Relaxed structures: F-43m ZnSe(110) on Fm-3m LiBr(100)

2 cells of ZnSe(110) on 3 of LiBr(100), with [1-10] along [011]; the film is strained by +2.2% and −3.6% in the plane and +0.0% along its normal. The learned potential PET-MAD placed the film on the substrate, for up to three pairs of terminations. DFT then relaxed up to 6 Å on each side of the interface, with the rest of the substrate held and the rest of the film rigid, and the same atoms of each slab alone.

The interface (21 Br, 21 Li, 20 Se and 20 Zn atoms), relaxed in r2SCAN+rVV10:
82
Lattice="3.8478 0 0 0 11.5434 0 0 0 50.4" pbc="T T F"
Br 1.925 1.92 6.559
Br 1.925 5.768 6.559
Br 1.925 9.615 6.559
Li 0.002 0.001 6.793
Li 0.002 3.849 6.793
Li 0.002 7.697 6.793
Li 1.936 1.931 9.272
Li 1.936 5.779 9.272
Li 1.936 9.627 9.272
Br 0.002 3.845 9.356
Br 0.002 7.692 9.356
Br 0.002 11.54 9.356
Li 0 0 12.039
Br 1.924 1.924 12.039
Li 0 3.848 12.039
Br 1.924 5.772 12.039
Li 0 7.696 12.039
Br 1.924 9.62 12.039
Br 0 0 14.76
Li 1.924 1.924 14.76
Br 0 3.848 14.76
Li 1.924 5.772 14.76
Br 0 7.696 14.76
Li 1.924 9.62 14.76
Li 0 0 17.48
Br 1.924 1.924 17.48
Li 0 3.848 17.48
Br 1.924 5.772 17.48
Li 0 7.696 17.48
Br 1.924 9.62 17.48
Br 3.847 0.006 20.054
Li 1.923 5.787 20.143
Li 1.919 1.926 20.219
Li 1.924 9.585 20.184
Br 0 3.911 20.284
Br 0 7.629 20.255
Li 3.846 11.537 22.612
Br 1.924 9.705 22.741
Br 1.922 1.817 22.808
Li 3.843 3.601 23.046
Li 0.005 7.829 23.213
Br 1.93 5.86 23.514
Se 0.004 3.312 25.668
Se 0.001 8.922 25.716
Zn 1.928 4.695 25.906
Zn 1.925 10.162 26.26
Se 1.927 0.462 27.745
Zn 0.003 1.968 27.656
Se 1.928 6.204 27.788
Zn 0.004 7.655 27.787
Se 0.004 3.29 29.727
Zn 1.928 4.77 29.759
Se 0.003 9.104 29.753
Zn 1.927 10.585 29.759
Se 1.928 0.432 31.739
Zn 0.004 1.909 31.739
Se 1.928 6.204 31.739
Zn 0.004 7.68 31.739
Se 0.004 3.318 33.734
Zn 1.928 4.795 33.734
Se 0.004 9.09 33.734
Zn 1.928 10.566 33.734
Se 1.928 0.432 35.729
Zn 0.004 1.909 35.729
Se 1.928 6.204 35.729
Zn 0.004 7.68 35.729
Se 0.004 3.318 37.724
Zn 1.928 4.795 37.724
Se 0.004 9.09 37.724
Zn 1.928 10.566 37.724
Se 1.929 0.412 39.737
Zn 0.006 1.898 39.688
Se 1.929 6.184 39.737
Zn 0.006 7.67 39.688
Se 0.004 3.325 41.682
Se 0.004 9.096 41.682
Zn 1.929 4.813 41.799
Zn 1.929 10.584 41.799
Zn 0 1.498 43.205
Zn 0 7.27 43.205
Se 1.926 0.312 43.865
Se 1.926 6.084 43.865

The strained slab of F-43m ZnSe(110) alone (20 Se and 20 Zn atoms), relaxed in r2SCAN+rVV10:
40
Lattice="3.8478 0 0 0 11.5434 0 0 0 32" pbc="T T F"
Se 0.001 3.191 6.867
Se 0.001 8.961 6.866
Zn 1.924 4.375 7.527
Zn 1.924 10.146 7.528
Zn 0.006 1.919 8.932
Zn 0.006 7.692 8.932
Se 1.928 6.204 9.049
Se 1.928 0.431 9.051
Se 0.005 3.291 10.995
Zn 1.93 4.777 11.043
Se 0.005 9.062 10.996
Zn 1.93 10.548 11.044
Se 1.928 0.427 13.008
Zn 0.004 1.903 13.008
Se 1.928 6.199 13.008
Zn 0.004 7.675 13.008
Se 0.004 3.313 15.003
Zn 1.928 4.789 15.003
Se 0.004 9.085 15.003
Zn 1.928 10.561 15.003
Se 1.928 0.427 16.998
Zn 0.004 1.903 16.998
Se 1.928 6.199 16.998
Zn 0.004 7.675 16.998
Se 0.004 3.313 18.993
Zn 1.928 4.789 18.993
Se 0.004 9.085 18.993
Zn 1.928 10.561 18.993
Se 1.929 0.407 21.006
Zn 0.006 1.893 20.957
Se 1.929 6.179 21.006
Zn 0.006 7.665 20.957
Se 0.004 3.32 22.951
Se 0.004 9.091 22.951
Zn 1.93 4.807 23.068
Zn 1.93 10.579 23.068
Zn 0 1.493 24.474
Zn 0 7.265 24.474
Se 1.926 0.307 25.134
Se 1.926 6.078 25.134
